Relaxed surfaces of HfZr3C2 (R-3m)

Miller indices refer to the conventional cell with roughly a = 6.6 Å, c = 16.2 Å. A slab's termination, or an adsorbate's site, needn't be the most stable one. Unless it was free, the lattice is the bulk crystal's, which may come from another functional.

A (01-12) slab (12 C, 6 Hf and 18 Zr atoms), relaxed in r2SCAN with the first 12 atoms held:
36
Lattice="6.622 0 0 0 6.6463 0 0 0 26.8596" pbc="T T F"
Zr 3.311 3.428 12.213
Hf 3.311 6.564 12.191
C 1.655 5.021 12.274
C 4.966 5.021 12.274
Zr 0 6.614 12.336
Hf 0 3.478 12.358
C 0 0.049 14.62
C 0 3.372 14.62
Zr 1.578 5.042 14.571
Zr 5.044 5.042 14.571
Zr 1.578 1.701 14.669
Zr 5.044 1.701 14.669
C 1.638 1.668 7.541
C 4.984 1.668 7.541
Zr 0 0.138 7.685
Hf 3.311 0.148 7.73
Hf 0 3.168 7.716
Zr 3.311 3.247 7.691
C 3.311 0.036 9.943
Zr 1.715 1.699 9.912
Zr 4.907 1.699 9.912
C 3.311 3.341 9.937
Zr 1.741 5.002 9.962
Zr 4.881 5.002 9.962
Zr 0 0.131 16.917
Hf 0 3.259 16.903
Hf 3.311 0.161 17.008
C 1.663 1.721 16.951
C 4.959 1.721 16.951
Zr 3.311 3.329 16.987
Zr 1.754 1.738 19.199
Zr 4.868 1.738 19.199
Zr 1.781 5.05 19.174
Zr 4.841 5.05 19.174
C 3.311 0.054 19.311
C 3.311 3.416 19.337

A (10-11) slab (8 C, 4 Hf and 12 Zr atoms), relaxed in r2SCAN with the first 12 atoms held:
24
Lattice="6.622 0 0 -3.311 5.7629 0 0 0 24.4323" pbc="T T F"
Zr 0 1.906 10.078
Hf 3.311 2.053 10.122
Zr -1.733 4.763 10.134
Zr 1.733 4.763 10.134
C 3.311 3.833 11.522
Zr 1.733 2.902 12.91
Zr 4.889 2.902 12.91
Hf 3.311 5.612 12.923
Zr 0 5.759 12.966
C 3.311 1.902 14.227
C -1.655 4.784 14.227
C 1.655 4.784 14.227
Zr 1.561 1.019 7.514
Zr 5.061 1.019 7.514
Hf 0 3.704 7.561
Zr 3.311 3.856 7.564
C 0 0 8.809
C 1.66 2.883 8.821
C 4.962 2.883 8.821
Zr 3.311 3.811 15.491
Hf 0 3.94 15.524
Zr 1.735 0.894 15.571
Zr 4.887 0.894 15.571
C 0 5.727 16.628

A (0001) slab (8 C, 4 Hf and 12 Zr atoms), relaxed in r2SCAN with the first 12 atoms held:
24
Lattice="6.622 0 0 -3.311 5.7348 0 0 0 24.4929" pbc="T T F"
C 0 1.912 10.218
C -1.655 4.779 10.218
C 1.655 4.779 10.218
Hf 0 0 11.433
Zr -1.578 2.912 11.556
Zr 1.578 2.912 11.556
Zr 0 5.645 11.556
C 0 3.823 12.937
Zr 0 2.001 14.317
Zr -1.578 4.734 14.317
Zr 1.578 4.734 14.317
Hf 3.311 1.912 14.44
C 0 0 7.793
Zr 1.577 0.911 8.847
Zr 5.045 0.911 8.847
Zr 3.311 3.913 8.847
Hf 0 3.823 9.016
C 3.311 0.001 15.654
C -1.656 2.867 15.654
C 1.656 2.867 15.654
Hf 0 3.823 16.849
Zr 1.75 1.01 16.976
Zr 4.872 1.01 16.976
Zr 3.311 3.714 16.976

A (02-21) slab (16 C, 8 Hf and 24 Zr atoms), relaxed in r2SCAN with the first 17 atoms held:
48
Lattice="6.622 0 0 -3.311 11.0399 0 0 0 27.0275" pbc="T T F"
Zr 3.311 6.067 11.676
Zr 1.733 0.524 11.809
Zr 4.889 0.524 11.809
Hf 0 6.174 11.786
C 0 10.047 12.467
Hf 3.311 2.88 13.148
Zr -1.578 8.53 13.125
Zr 1.578 8.53 13.125
Zr 0 2.987 13.258
C 1.655 1.519 13.879
C 4.966 1.519 13.879
C 0 7.039 13.879
Zr 3.311 0.051 14.5
Hf 0 0.157 14.61
Zr -1.578 5.547 14.633
Zr 1.578 5.547 14.633
C 0 4.03 15.291
Zr 3.311 3.91 7.704
Hf 0 3.908 7.817
C 1.634 2.455 8.243
C 4.988 2.455 8.243
Zr 0 1.103 8.963
Hf 3.311 1.157 9.044
Zr -1.77 6.533 8.997
Zr 1.77 6.533 8.997
C 3.311 5.022 9.661
Zr 1.715 3.52 10.363
Zr 4.907 3.52 10.363
Hf 3.311 8.908 10.355
Zr 0 9.029 10.44
C -1.654 7.544 11.031
C 1.654 7.544 11.031
C 3.311 2.019 11.081
Zr 1.582 2.481 15.954
Zr 5.04 2.481 15.954
Hf 0 7.941 15.974
Zr 3.311 8.079 15.954
C 0 1.039 16.736
C -1.651 6.558 16.683
C 1.651 6.558 16.683
Zr 0 5.115 17.317
Zr -1.771 10.555 17.301
Zr 1.771 10.555 17.301
Hf 3.311 5.243 17.421
C 3.311 9.144 18.065
Zr -1.774 7.627 18.677
Zr 1.774 7.627 18.677
C 3.311 6.311 19.235
